Crystal record: Fe3Rh2 (P4/mmm)

Fe3Rh2 was modelled from Mn3Ni2 (P4/mmm; itself a constructed crystal) by replacing Mn by Fe, then replacing Ni by Rh.

The geometry is from PBEsol (our DFT code, 420 eV cutoff) under symmetry constraints. Values from the hybrid HSE06 (our DFT code) and the machine-learned potential MACE-MPA-0 follow a separate relaxation.

Computing times, on virtual CPUs of a shared AMD EPYC server
Method | k-points | One run
PBEsol (our DFT code) | 12×12×2 | 90 s on 1 CPU
r2SCAN (Quantum ESPRESSO) | 12×12×2 | not given
HSE06 (our DFT code) | 11×11×2 | 56 s on 12 CPUs
MACE-MPA-0 | n/a | under 1 s on 1 CPU
PBEsol+DMFT (w2dynamics) | 12×12×2 | not given
One run is the wall time to compute the 10-atom cell from scratch, at fixed geometry with those k-points, plus any analysis of its bands, orbitals and charges, which differs between methods. DMFT's k-points and times are for primitive cells, which can have fewer atoms, and one run covers its bands and all the iterations of its loop.

The cell's proportions changed by 47% as it relaxed. HSE06 tends to make a metal's bands too wide and its moments too large, so a GGA is often nearer to measurement. The density of states is a broadened average over interpolated bands, and can be 20% or more from the value at the Fermi level itself. Bulk Fe3Rh2 was computed with parallel spins. At its relaxed geometry under PBEsol, one antiparallel start ends within 15 meV per magnetic atom, so the true order is left open.

The crystal is tetragonal (P4/mmm). Its primitive cell in POSCAR format:
Fe3Rh2
1.0
2.9302 0 0
0 0 -2.9302
0 14.7774 0
Fe Rh
6 4
Direct
0 0 0
0.5 0.5 0.5
0 0 0.2046
0 0 0.7954
0 0 0.4087
0 0 0.5913
0.5 0.5 0.1018
0.5 0.5 0.8982
0.5 0.5 0.3056
0.5 0.5 0.6944

At 0 K, PBEsol finds no imaginary vibration at the zone centre. In PBEsol it is unstable against its elements.

Formation energy (eV/atom): PBEsol gives 0.025, HSE06 gives −0.469, MACE-MPA-0 gives −0.047
Spin moment per atom (μB): PBEsol gives 2.18, HSE06 gives 2.43
Volume per atom (Å³): PBEsol gives 12.69, HSE06 gives 13.32, MACE-MPA-0 gives 13.35
Bulk modulus (GPa): PBEsol gives 217, MACE-MPA-0 gives 199
Density of states at E_F (states/eV per atom): PBEsol gives 0.87, HSE06 gives 0.28

It has no band gap in PBEsol, and the states at the Fermi level are mainly Fe d and Rh d. It has none in HSE06 either. Dynamical mean-field theory (PBEsol+DMFT in w2dynamics; U = 6.6 eV and J = 0.82 eV on Fe d; U = 4.5 eV and J = 0.67 eV on Rh d) describes the paramagnet at 600 K. Such results depend on U and J. The paramagnet is a bad metal, in which d electrons of Fe scatter too strongly to form quasiparticles, so it has no mass enhancement. It has unscreened d moments of up to 2.7 μB.